Relaxed structures from a DFT study of interstitial Cl in amorphous In-Ga-Zn oxide (In:Ga:Zn = 2:1:1)

They can include metastable forms and reference structures, such as a clean host or a free molecule. Learned potentials proposed many of the starting structures, and made any amorphous part.

A periodic cell (ClGa18In36O99Zn18, charge -1), relaxed in r2SCAN:
172
Lattice="13.0742 0 0 0 13.0742 0 0 0 13.0742" pbc="T T T"
Zn 1.651 5.17 0.073
O 8.473 6.03 0.165
In 3.343 9.161 0.192
In 12.051 3.573 0.342
O 11.005 1.715 0.416
Zn 7.854 4.255 0.409
O 12.892 5.899 0.434
O 2.91 0.476 0.594
In 6.16 1.964 0.63
O 8.288 2.289 0.597
O 9.21 9.856 0.581
O 5.745 7.391 0.697
O 12.874 12.216 0.791
Zn 2.466 2.435 0.87
Ga 10.578 8.73 0.874
O 2.766 7.283 1.007
Zn 1.72 12.088 1.026
In 4.42 5.861 1.202
O 2.912 4.395 1.272
O 10.116 12.384 1.352
O 6.319 4.053 1.557
O 6.738 10.988 1.569
O 12.076 9.595 1.658
O 10.997 4.563 1.809
Ga 11.81 6.2 1.931
Zn 8.559 6.808 1.949
O 4.037 10.177 1.867
In 9.523 1.236 2.026
In 5.84 9.081 2.03
Zn 8.572 11.249 2.022
O 10.428 7.41 2.163
O 5.544 1.08 2.318
In 11.723 11.627 2.433
Zn 1.897 7.161 2.746
In 3.667 0.325 2.797
O 2.505 2.048 2.82
O 7.545 8.223 2.796
O 2.238 11.871 2.909
Cl 12.462 1.042 3.01
O 4.714 5.295 3.209
O 8.22 0.052 3.307
O 8.317 5.355 3.337
O 12.918 6.748 3.345
O 1.569 8.985 3.265
In 2.888 4.122 3.378
Zn 10.002 4.245 3.425
Ga 6.441 4.588 3.39
O 0.71 3.817 3.492
Ga 3.216 9.773 3.485
O 9.755 2.385 3.717
O 4.559 8.441 3.73
O 9.365 10.52 3.699
In 12.649 8.928 3.787
In 6.614 1.169 4.125
O 12.811 11.121 4.094
O 2.404 6.006 4.17
Ga 8.144 9.223 4.179
Ga 1.21 2.161 4.422
Ga 0.052 5.157 4.54
O 6.524 3.182 4.6
O 4.708 0.234 4.666
Ga 1.553 11.829 4.709
O 11.261 4.929 4.758
O 6.332 5.889 5.034
Ga 8.111 6.229 5.028
In 4.288 6.789 4.978
O 1.849 0.525 5.131
In 11.033 1.566 5.146
O 6.891 10.327 5.108
O 3.232 10.776 5.068
In 8.63 11.942 5.166
O 2.762 3.015 5.253
O 8.761 7.904 5.3
Zn 5.431 11.74 5.468
O 10.581 12.657 5.501
O 11.603 9.182 5.604
O 12.855 2.391 5.689
O 7.112 0.107 5.942
Zn 3.592 1.288 5.933
O 2.676 7.933 6.121
In 11.862 11.193 6.199
O 0.754 5.198 6.251
O 8.489 5.033 6.368
O 0.821 11.337 6.43
In 6.249 4.108 6.535
Zn 2.635 4.463 6.498
In 10.487 4.527 6.605
O 4.324 5.359 6.624
O 10.158 2.394 6.825
In 3.532 9.625 6.846
Zn 1.368 6.927 6.872
In 10.034 8.57 6.895
O 8.913 10.508 6.903
O 4.994 2.345 7.043
O 5.237 8.26 7.077
In 6.829 9.636 7.262
O 5.18 11.11 7.291
O 10.481 6.533 7.428
Zn 6.484 1.049 7.522
In 0.16 2.9 7.66
O 3.219 0.314 7.844
O 7.585 2.677 8.015
O 8.276 8.11 8.138
In 1.375 12.418 8.081
O 2.117 3.538 8.199
O 11.784 4.31 8.178
Zn 8.519 6.121 8.216
O 0.09 0.977 8.345
Ga 9.219 1.844 8.291
O 6.662 5.342 8.308
In 5.003 6.578 8.304
O 11.31 11.743 8.374
O 11.45 8.713 8.534
O 2.846 10.641 8.517
Zn 9.364 11.528 8.497
O 0.544 6.775 8.572
Ga 11.812 6.892 8.641
Ga 4.296 12.034 8.746
O 8.551 0.161 8.781
In 3.775 2.224 8.809
O 5.583 0.326 9.156
O 3.21 6.157 9.244
O 6.653 9.91 9.425
In 1.401 5.113 9.515
In 11.748 0.324 9.708
O 10.473 2.209 9.684
O 5.06 3.514 9.841
In 7.234 3.841 9.771
O 9.156 4.95 9.766
Ga 8.205 8.966 9.812
O 0.523 11.525 9.777
In 11.912 10.176 9.901
Ga 11.249 4.057 9.97
O 9.55 10.223 10.038
O 0.064 3.645 10.192
O 11.587 6.113 10.339
O 5.362 7.347 10.381
In 7.159 0.142 10.49
O 2.712 1.694 10.537
Zn 5.256 9.357 10.647
In 2.082 10.406 10.6
O 3.774 11.823 10.587
O 7.71 2.09 10.938
Ga 3.451 6.856 10.927
O 8.254 7.639 11.046
O 0.272 9.073 11.14
Zn 0.982 2.224 11.168
O 3.25 8.699 11.156
O 12.771 0.829 11.419
O 1.635 6.122 11.412
O 10.164 0.058 11.477
In 9.756 6.198 11.527
Ga 4.891 3.978 11.582
O 6.705 4.613 11.749
In 12.882 7.159 11.744
O 7.588 11.579 11.675
In 3.819 0.493 11.792
In 9.592 2.085 11.811
O 10.642 4.013 11.831
O 11.603 11.054 11.854
In 6.624 6.753 11.999
In 9.538 11.089 12.016
O 4.188 5.586 12.124
O 10.975 7.753 12.434
O 5.798 0.139 12.472
O 5.247 9.95 12.475
O 4.472 2.562 12.646
Ga 11.723 0.036 12.704
O 1.876 10.6 12.808
O 0.938 3.184 12.939
Zn 13.012 10.248 12.914
Ga 6.23 11.421 12.943

A periodic cell (ClGa18In36O99Zn18, charge -1), relaxed in HSE06:
172
Lattice="13.0742 0 0 0 13.0742 0 0 0 13.0742" pbc="T T T"
Zn 1.604 5.127 0.028
O 8.476 6.003 0.167
In 3.352 9.206 0.176
O 11.017 1.693 0.407
In 12.033 3.544 0.351
Zn 7.86 4.217 0.403
O 12.891 5.925 0.425
O 2.909 0.488 0.582
O 8.305 2.214 0.557
O 9.243 9.866 0.553
In 6.165 1.92 0.67
O 5.742 7.392 0.69
O 12.883 12.221 0.763
Zn 2.493 2.453 0.858
Ga 10.592 8.728 0.856
O 2.749 7.365 1.012
Zn 1.734 12.1 1.011
In 4.332 5.949 1.199
O 2.874 4.443 1.267
O 10.121 12.374 1.401
O 6.755 10.959 1.541
O 6.43 3.897 1.62
O 12.076 9.599 1.66
O 11.03 4.559 1.816
Ga 11.817 6.205 1.918
O 4.041 10.155 1.88
In 9.509 1.212 2.024
Zn 8.559 6.803 1.957
In 5.841 9.076 2.027
Zn 8.591 11.203 2.017
O 10.432 7.406 2.135
O 5.537 1.004 2.329
In 11.764 11.647 2.407
Zn 1.864 7.181 2.748
In 3.646 0.339 2.832
O 2.531 2.079 2.806
O 7.54 8.23 2.8
O 2.24 11.882 2.9
Cl 12.485 1.041 3.016
O 4.752 5.27 3.131
O 8.211 0.076 3.336
O 1.557 8.991 3.309
In 2.897 4.135 3.362
Zn 10.005 4.239 3.419
Ga 6.456 4.549 3.386
O 8.319 5.353 3.354
O 12.904 6.75 3.352
O 0.722 3.829 3.509
Ga 3.22 9.754 3.498
O 9.805 2.371 3.686
O 4.572 8.436 3.737
O 9.313 10.512 3.729
In 12.637 8.946 3.785
In 6.598 1.164 4.131
O 2.469 6.022 4.129
O 12.803 11.126 4.082
Ga 8.106 9.216 4.21
Ga 1.219 2.178 4.421
Ga 0.018 5.15 4.541
O 6.519 3.168 4.629
O 4.704 0.241 4.689
Ga 1.554 11.835 4.699
O 11.247 4.907 4.776
O 6.316 5.866 5.028
Ga 8.093 6.22 5.037
In 4.296 6.784 4.967
O 1.872 0.536 5.085
In 11.037 1.568 5.147
O 6.872 10.312 5.149
O 3.205 10.765 5.069
O 2.771 3.029 5.237
In 8.626 11.948 5.165
O 8.741 7.893 5.312
Zn 5.462 11.767 5.505
O 10.57 12.667 5.514
O 11.593 9.201 5.599
O 12.861 2.378 5.698
O 7.104 0.098 5.948
Zn 3.588 1.303 5.943
O 2.714 7.936 6.141
O 0.767 5.247 6.216
In 11.851 11.205 6.186
O 8.483 5.047 6.388
O 0.792 11.397 6.417
In 6.22 4.115 6.539
Zn 2.622 4.472 6.479
In 10.472 4.529 6.62
O 4.315 5.374 6.621
O 10.144 2.4 6.811
In 3.554 9.633 6.846
Zn 1.362 6.966 6.862
In 10.03 8.564 6.891
O 8.911 10.501 6.907
O 4.978 2.363 7.071
O 5.247 8.276 7.131
In 6.832 9.643 7.289
O 5.176 11.112 7.311
O 10.493 6.534 7.424
Zn 6.478 1.066 7.526
In 0.155 2.881 7.666
O 3.2 0.334 7.866
O 7.585 2.681 8.024
O 8.29 8.106 8.146
In 1.373 12.409 8.089
O 2.098 3.549 8.185
O 11.78 4.284 8.173
Zn 8.497 6.117 8.222
Ga 9.216 1.851 8.29
O 6.629 5.329 8.307
In 4.989 6.579 8.306
O 0.099 0.972 8.358
O 11.316 11.749 8.383
O 11.443 8.718 8.533
O 2.847 10.645 8.502
Zn 9.37 11.523 8.497
O 0.532 6.776 8.559
Ga 11.804 6.902 8.645
Ga 4.284 12.053 8.748
O 8.569 0.165 8.786
In 3.76 2.249 8.823
O 5.596 0.313 9.154
O 3.212 6.153 9.252
O 6.673 9.895 9.438
In 1.396 5.129 9.494
In 11.731 0.334 9.69
O 10.484 2.208 9.671
In 7.216 3.841 9.775
O 9.119 4.966 9.784
Ga 8.219 8.95 9.818
O 0.537 11.486 9.758
O 5.059 3.497 9.88
In 11.922 10.175 9.892
Ga 11.276 4.049 9.976
O 9.553 10.214 10.042
O 0.082 3.659 10.185
O 11.576 6.106 10.333
O 5.359 7.325 10.401
In 7.165 0.16 10.478
O 2.739 1.736 10.565
Zn 5.271 9.326 10.648
In 2.094 10.403 10.586
O 3.737 11.856 10.575
O 7.74 2.094 10.903
Ga 3.447 6.851 10.933
O 8.244 7.633 11.062
O 0.263 9.063 11.143
Zn 0.979 2.223 11.159
O 3.248 8.697 11.152
O 12.782 0.814 11.38
O 1.62 6.121 11.393
O 10.183 0.058 11.471
In 9.745 6.191 11.524
Ga 4.891 3.971 11.618
In 12.872 7.155 11.734
O 7.61 11.625 11.68
In 3.82 0.5 11.798
In 9.599 2.068 11.803
O 10.653 3.99 11.823
O 6.695 4.607 11.765
O 11.604 11.056 11.833
In 6.626 6.732 12.009
In 9.547 11.094 11.994
O 4.172 5.582 12.138
O 10.969 7.736 12.424
O 5.791 0.141 12.464
O 5.235 9.982 12.454
Ga 11.745 0.042 12.674
O 4.488 2.567 12.694
O 1.881 10.611 12.787
O 0.912 3.17 12.944
Zn 13.019 10.253 12.886
Ga 6.243 11.429 12.93

A periodic cell (Ga18In36O99Zn18), relaxed in r2SCAN:
171
Lattice="13.0742 0 0 0 13.0742 0 0 0 13.0742" pbc="T T T"
Zn 1.765 5.226 0.054
O 8.421 6.059 0.243
In 3.379 9.091 0.183
In 12.107 3.618 0.374
O 12.957 5.892 0.424
In 6.202 1.757 0.515
O 10.985 1.793 0.506
Zn 7.618 4.341 0.538
O 2.985 0.445 0.593
O 9.3 9.897 0.623
O 5.566 7.486 0.719
Zn 2.452 2.383 0.806
O 8.178 2.45 0.768
Ga 10.685 8.784 0.925
O 12.986 12.411 0.851
O 2.646 7.244 0.951
Zn 1.822 12.029 1.028
O 2.978 4.296 1.312
In 4.344 5.913 1.362
O 10.255 12.476 1.524
O 12.207 9.604 1.63
O 6.823 11.015 1.567
O 6.047 4.561 1.767
O 11.071 4.63 1.837
O 4.034 10.193 1.811
Ga 11.937 6.241 1.949
Zn 8.69 6.863 1.997
Zn 8.706 11.257 2.049
In 9.514 1.302 2.101
In 5.864 9.148 2.07
O 10.56 7.464 2.239
O 5.468 1.343 2.347
In 12.011 12.22 2.652
In 3.651 0.38 2.793
O 2.242 1.913 2.751
Zn 1.947 7.163 2.799
O 7.591 8.255 2.779
O 2.284 11.844 2.953
O 8.173 0.118 3.324
O 0.607 3.807 3.417
In 2.711 3.979 3.357
Zn 10.107 4.253 3.431
O 8.459 5.369 3.372
O 0.015 6.687 3.369
O 1.633 8.952 3.377
O 12.379 1.002 3.529
Ga 6.657 4.62 3.466
O 3.455 5.981 3.454
Ga 3.213 9.905 3.464
In 12.649 9.015 3.7
O 9.761 2.436 3.779
O 4.644 8.666 3.812
O 9.306 10.551 3.781
In 6.578 1.211 4.147
O 12.893 11.149 4.146
Ga 0.847 1.932 4.174
Ga 8.082 9.272 4.203
O 4.686 0.253 4.648
Ga 13.005 5.04 4.585
O 6.277 6.065 4.591
O 6.537 3.242 4.657
Ga 1.571 11.849 4.799
O 11.193 5.044 4.854
Ga 8.07 6.297 5.006
In 11.082 1.541 5.144
In 4.449 7.033 5.111
O 3.243 10.841 5.121
O 1.764 0.571 5.17
O 2.952 3.048 5.152
O 6.845 10.365 5.154
In 8.605 11.983 5.199
O 8.652 7.959 5.367
Zn 5.375 11.742 5.473
O 11.59 9.181 5.56
O 10.563 12.645 5.581
O 12.829 2.62 5.673
Zn 3.522 1.318 5.895
O 1.137 5.351 5.91
O 7.079 0.143 5.963
O 2.717 7.945 6.048
In 11.867 11.174 6.208
O 8.312 5.064 6.339
Zn 2.833 4.418 6.458
O 0.824 11.312 6.503
In 10.325 4.494 6.633
O 4.517 5.391 6.597
In 6.296 4.016 6.674
O 10.067 2.375 6.791
Zn 1.373 7.007 6.841
In 10.021 8.586 6.892
In 3.516 9.65 6.857
O 8.892 10.516 6.939
O 5.256 8.224 7.036
O 4.989 2.321 7.081
In 6.834 9.654 7.281
O 5.167 11.107 7.319
O 10.366 6.515 7.46
Zn 6.463 1.006 7.572
In 0.159 2.891 7.683
O 3.213 0.308 7.862
O 7.559 2.667 8.119
O 2.146 3.564 8.128
O 11.727 4.309 8.129
In 1.368 12.426 8.128
O 8.267 8.136 8.187
O 0.045 0.965 8.323
Ga 9.213 1.833 8.307
Zn 8.493 6.166 8.334
O 6.69 5.328 8.418
In 5.05 6.572 8.363
O 0.471 6.691 8.434
O 11.309 11.745 8.436
O 11.457 8.715 8.509
O 2.832 10.609 8.543
Zn 9.374 11.519 8.521
Ga 11.752 6.881 8.627
O 8.55 0.155 8.813
In 3.772 2.221 8.833
Ga 4.285 12.024 8.767
O 5.576 0.315 9.214
O 3.195 6.219 9.193
O 6.633 9.898 9.441
In 1.41 5.128 9.456
In 11.745 0.329 9.746
O 10.44 2.221 9.709
O 0.522 11.568 9.833
O 5.034 3.538 9.891
In 7.215 3.833 9.898
O 9.128 4.94 9.851
Ga 8.198 8.983 9.862
In 11.916 10.181 9.916
Ga 11.248 4.075 9.957
O 0.076 3.619 10.071
O 9.583 10.208 10.078
O 11.566 6.118 10.333
O 5.346 7.301 10.437
In 7.193 0.12 10.509
O 2.692 1.687 10.544
Zn 5.216 9.338 10.624
In 2.052 10.385 10.624
O 3.756 11.793 10.595
Ga 3.421 6.838 10.925
O 7.663 2.075 11.111
O 8.236 7.644 11.093
O 3.248 8.689 11.14
O 0.242 9.077 11.125
Zn 0.965 2.252 11.154
O 1.592 6.133 11.334
O 12.686 0.934 11.457
O 10.111 0.102 11.597
Ga 4.824 4 11.64
In 9.742 6.19 11.599
O 7.629 11.532 11.657
In 3.817 0.459 11.761
O 10.695 4.032 11.845
In 12.867 7.165 11.755
In 9.608 2.15 11.874
O 6.62 4.66 11.858
O 11.659 11.148 11.905
In 9.587 11.097 12.039
In 6.602 6.828 12.103
O 4.025 5.553 12.189
O 5.796 0.033 12.446
O 10.969 7.727 12.492
O 5.286 9.898 12.455
O 4.525 2.509 12.641
Ga 11.71 0.073 12.773
O 1.885 10.556 12.824
O 0.982 3.238 12.894
Ga 6.289 11.332 12.927
Zn 13.02 10.302 13.005
